Relaxed structures: P-3m1 BaMg2Sb2(0001) on P2/c ScTaO4(010)

5 cells of BaMg2Sb2(0001) on 4 of ScTaO4(010), with [11-20] along [100]; the film is strained by +4.4% and −4.9% in the plane and +0.5% along its normal. The learned potential PET-MAD placed the film on the substrate, for up to three pairs of terminations. DFT then relaxed up to 6 Å on each side of the interface, with the rest of the substrate held and the rest of the film rigid, and the same atoms of each slab alone.

The interface (15 Ba, 30 Mg, 128 O, 30 Sb, 32 Sc and 32 Ta atoms), relaxed in r2SCAN+rVV10:
267
Lattice="4.8034 0 0 0.5195 20.4271 0 0 0 60.48" pbc="T T F"
O 3.561 0.28 7.375
O 1.292 2.287 7.374
O 3.691 5.387 7.375
O 1.422 7.393 7.374
O 3.821 10.493 7.375
O 1.552 12.5 7.374
O 3.951 15.6 7.375
O 1.682 17.607 7.374
Sc 4.893 3.837 7.984
Sc 5.023 8.944 7.984
Sc 5.153 14.051 7.984
Sc 5.283 19.158 7.984
Ta 2.425 1.281 8.462
Ta 2.554 6.388 8.462
Ta 2.684 11.495 8.462
Ta 2.814 16.602 8.462
O 3.543 2.829 8.995
O 1.44 4.843 8.999
O 3.673 7.936 8.995
O 1.57 9.949 8.999
O 3.803 13.043 8.995
O 1.7 15.056 8.999
O 3.933 18.15 8.995
O 1.83 20.163 8.999
O 3.469 0.292 10.148
O 1.389 2.269 10.146
O 3.599 5.398 10.148
O 1.519 7.376 10.146
O 3.729 10.505 10.148
O 1.649 12.482 10.146
O 3.859 15.612 10.148
O 1.779 17.589 10.146
Ta 2.499 3.831 10.607
Ta 2.629 8.938 10.607
Ta 2.759 14.045 10.607
Ta 2.889 19.152 10.607
Sc 0.033 1.276 11.366
Sc 0.163 6.382 11.366
Sc 0.293 11.489 11.366
Sc 0.422 16.596 11.366
O 3.742 3.024 11.762
O 1.253 4.637 11.764
O 3.872 8.131 11.762
O 1.383 9.744 11.764
O 4.002 13.238 11.762
O 1.513 14.85 11.764
O 4.132 18.344 11.762
O 1.643 19.957 11.764
O 3.681 0.482 13.04
O 1.187 2.072 13.04
O 3.811 5.589 13.04
O 1.317 7.178 13.04
O 3.941 10.695 13.04
O 1.447 12.285 13.04
O 4.071 15.802 13.04
O 1.577 17.392 13.04
Sc 0.097 3.83 13.396
Sc 0.227 8.937 13.396
Sc 0.357 14.044 13.396
Sc 0.487 19.15 13.396
Ta 2.434 1.277 14.22
Ta 2.564 6.383 14.22
Ta 2.694 11.49 14.22
Ta 2.824 16.597 14.22
O 3.522 2.881 14.629
O 1.476 4.779 14.629
O 3.652 7.988 14.629
O 1.605 9.886 14.629
O 3.782 13.095 14.629
O 1.735 14.993 14.629
O 3.912 18.201 14.629
O 1.865 20.1 14.629
O 3.458 0.328 15.826
O 1.411 2.226 15.826
O 3.587 5.434 15.826
O 1.541 7.333 15.826
O 3.717 10.541 15.826
O 1.67 12.439 15.826
O 3.847 15.648 15.826
O 1.8 17.546 15.826
Ta 2.499 3.83 16.234
Ta 2.629 8.937 16.234
Ta 2.759 14.044 16.234
Ta 2.889 19.15 16.234
Sc 0.032 1.277 17.059
Sc 0.162 6.383 17.059
Sc 0.292 11.49 17.059
Sc 0.422 16.597 17.059
O 3.746 3.035 17.415
O 1.252 4.625 17.415
O 3.876 8.142 17.415
O 1.382 9.732 17.415
O 4.006 13.249 17.415
O 1.512 14.838 17.415
O 4.136 18.356 17.415
O 1.642 19.945 17.415
O 3.681 0.482 18.715
O 1.187 2.072 18.715
O 3.811 5.589 18.715
O 1.317 7.178 18.715
O 3.941 10.695 18.715
O 1.447 12.285 18.715
O 4.071 15.802 18.715
O 1.577 17.392 18.715
Sc 0.097 3.83 19.071
Sc 0.227 8.937 19.071
Sc 0.357 14.044 19.071
Sc 0.487 19.15 19.071
Ta 2.434 1.277 19.895
Ta 2.564 6.383 19.895
Ta 2.694 11.49 19.895
Ta 2.824 16.597 19.895
O 3.522 2.881 20.304
O 1.476 4.779 20.304
O 3.652 7.988 20.304
O 1.605 9.886 20.304
O 3.782 13.095 20.304
O 1.735 14.993 20.304
O 3.912 18.201 20.304
O 1.865 20.1 20.304
O 3.458 0.328 21.501
O 1.411 2.226 21.501
O 3.587 5.434 21.501
O 1.541 7.333 21.501
O 3.717 10.541 21.501
O 1.67 12.439 21.501
O 3.847 15.648 21.501
O 1.8 17.546 21.501
Ta 2.499 3.83 21.91
Ta 2.629 8.937 21.91
Ta 2.759 14.044 21.91
Ta 2.889 19.15 21.91
Sc 0.032 1.277 22.734
Sc 0.162 6.383 22.734
Sc 0.292 11.49 22.734
Sc 0.422 16.597 22.734
O 3.746 3.035 23.09
O 1.252 4.625 23.09
O 3.876 8.142 23.09
O 1.382 9.732 23.09
O 4.006 13.249 23.09
O 1.512 14.838 23.09
O 4.136 18.356 23.09
O 1.642 19.945 23.09
O 3.912 10.662 24.328
O 1.472 12.31 24.341
O 3.698 0.488 24.405
O 1.186 2.072 24.393
O 3.77 5.599 24.418
O 1.262 7.177 24.414
O 4.119 15.798 24.381
O 1.608 17.384 24.389
Sc 4.892 3.829 24.744
Sc 0.5 19.154 24.731
Sc 4.959 8.917 24.77
Sc 0.417 14.06 24.758
Ta 2.696 11.478 25.507
Ta 2.86 16.598 25.547
Ta 2.439 1.284 25.568
Ta 2.509 6.37 25.583
O 3.49 2.911 25.942
O 1.903 20.08 25.919
O 1.44 4.773 25.981
O 3.5 8.011 25.987
O 1.429 10.018 25.988
O 3.963 12.946 25.98
O 1.883 14.957 25.965
O 3.943 18.201 25.958
O 3.625 10.423 27.074
O 1.789 12.548 27.095
O 4.067 15.605 27.146
O 3.443 0.372 27.245
O 1.377 2.213 27.181
O 3.546 5.473 27.238
O 1.863 17.468 27.191
O 1.343 7.333 27.255
Ta 2.496 3.808 27.607
Ta 2.459 8.909 27.645
Ta 2.951 14.047 27.623
Ta 2.901 19.158 27.557
Sc 0.299 11.484 27.83
Sc 0.075 1.332 28.428
Sc 0.501 16.602 28.396
Sc 4.825 6.302 28.525
O 1.541 19.837 28.632
O 3.678 2.934 28.697
O 1.368 10 28.665
O 4.13 13.07 28.656
O 4.12 18.346 28.735
O 1.271 4.643 28.792
O 3.554 7.997 28.881
O 1.938 15.077 28.85
Mg 5.192 19.299 30.261
Mg 1.248 3.909 30.699
Mg 2.556 15.383 30.78
Mg 3.265 7.978 30.901
Sb 1.345 1.085 31.288
Mg 0.559 11.665 31.381
Sb 3.65 5.218 31.468
Sb 5.015 16.834 31.479
Sb 0.828 8.984 31.899
Sb 2.907 12.947 31.946
Ba 3.792 2.271 33.658
Ba 2.448 18.57 33.721
Ba 1.161 6.265 33.887
Ba 3.169 10.28 34.028
Ba 0.427 14.405 33.995
Sb 1.458 3.531 36.064
Sb 3.483 7.617 36.064
Sb 0.705 11.702 36.064
Sb 2.731 15.787 36.064
Sb 4.756 19.873 36.064
Mg 1.758 0.802 36.954
Mg 3.783 4.888 36.954
Mg 1.005 8.973 36.954
Mg 3.03 13.059 36.954
Mg 5.056 17.144 36.954
Mg 1.401 3.53 38.96
Mg 3.427 7.615 38.96
Mg 0.649 11.7 38.96
Mg 2.674 15.786 38.96
Mg 4.699 19.871 38.96
Sb 1.7 0.804 39.849
Sb 3.726 4.889 39.849
Sb 0.948 8.975 39.849
Sb 2.973 13.06 39.849
Sb 4.998 17.145 39.849
Ba 3.982 2.166 42.053
Ba 1.204 6.252 42.053
Ba 3.229 10.337 42.053
Ba 0.451 14.423 42.053
Ba 2.476 18.508 42.053
Sb 1.458 3.531 44.257
Sb 3.483 7.617 44.257
Sb 0.705 11.702 44.257
Sb 2.731 15.787 44.257
Sb 4.756 19.873 44.257
Mg 1.758 0.802 45.147
Mg 3.783 4.888 45.147
Mg 1.005 8.973 45.147
Mg 3.03 13.059 45.147
Mg 5.056 17.144 45.147
Mg 1.401 3.53 47.153
Mg 3.427 7.615 47.153
Mg 0.649 11.7 47.153
Mg 2.674 15.786 47.153
Mg 4.699 19.871 47.153
Sb 1.7 0.804 48.042
Sb 3.726 4.889 48.042
Sb 0.948 8.975 48.042
Sb 2.973 13.06 48.042
Sb 4.998 17.145 48.042
Ba 4.031 2.163 50.236
Ba 1.253 6.249 50.236
Ba 3.278 10.334 50.236
Ba 0.5 14.42 50.236
Ba 2.525 18.505 50.236
Sb 1.508 3.527 52.556
Sb 3.534 7.613 52.556
Sb 0.756 11.698 52.556
Sb 2.781 15.783 52.556
Sb 4.806 19.869 52.556
Mg 1.823 0.799 53.104
Mg 3.848 4.885 53.104
Mg 1.07 8.97 53.104
Mg 3.095 13.055 53.104
Mg 5.12 17.141 53.104

The strained slab of P-3m1 BaMg2Sb2(0001) alone (15 Ba, 30 Mg and 30 Sb atoms), relaxed in r2SCAN+rVV10:
75
Lattice="4.8034 0 0 0.5195 20.4271 0 0 0 35.84" pbc="T T F"
Mg 1.324 3.525 6.867
Mg 3.35 7.611 6.866
Mg 0.57 11.695 6.867
Mg 2.595 15.781 6.867
Mg 4.622 19.863 6.866
Sb 1.644 0.796 7.423
Sb 3.669 4.883 7.426
Sb 0.893 8.968 7.422
Sb 2.914 13.052 7.426
Sb 4.942 17.137 7.424
Ba 3.926 2.159 9.742
Ba 1.145 6.246 9.739
Ba 3.171 10.33 9.745
Ba 0.394 14.415 9.742
Ba 2.418 18.501 9.74
Sb 1.461 3.515 11.934
Sb 3.486 7.601 11.934
Sb 0.708 11.686 11.934
Sb 2.733 15.771 11.934
Sb 4.759 19.857 11.934
Mg 1.761 0.786 12.824
Mg 3.786 4.872 12.824
Mg 1.008 8.957 12.824
Mg 3.033 13.043 12.824
Mg 5.059 17.128 12.824
Mg 1.404 3.514 14.831
Mg 3.43 7.599 14.831
Mg 0.651 11.684 14.831
Mg 2.677 15.77 14.831
Mg 4.702 19.855 14.831
Sb 1.703 0.788 15.719
Sb 3.729 4.873 15.719
Sb 0.95 8.959 15.719
Sb 2.976 13.044 15.719
Sb 5.001 17.129 15.719
Ba 3.984 2.15 17.923
Ba 1.206 6.236 17.923
Ba 3.232 10.321 17.923
Ba 0.454 14.407 17.923
Ba 2.479 18.492 17.923
Sb 1.461 3.515 20.127
Sb 3.486 7.601 20.127
Sb 0.708 11.686 20.127
Sb 2.733 15.771 20.127
Sb 4.759 19.857 20.127
Mg 1.761 0.786 21.017
Mg 3.786 4.872 21.017
Mg 1.008 8.957 21.017
Mg 3.033 13.043 21.017
Mg 5.059 17.128 21.017
Mg 1.404 3.514 23.023
Mg 3.43 7.599 23.023
Mg 0.651 11.684 23.023
Mg 2.677 15.77 23.023
Mg 4.702 19.855 23.023
Sb 1.703 0.788 23.912
Sb 3.729 4.873 23.912
Sb 0.95 8.959 23.912
Sb 2.976 13.044 23.912
Sb 5.001 17.129 23.912
Ba 4.034 2.147 26.106
Ba 1.256 6.233 26.106
Ba 3.281 10.318 26.106
Ba 0.503 14.404 26.106
Ba 2.528 18.489 26.106
Sb 1.511 3.511 28.426
Sb 3.537 7.597 28.426
Sb 0.758 11.682 28.426
Sb 2.784 15.767 28.426
Sb 4.809 19.853 28.426
Mg 1.826 0.783 28.974
Mg 3.851 4.869 28.974
Mg 1.073 8.954 28.974
Mg 3.098 13.04 28.974
Mg 5.123 17.125 28.974
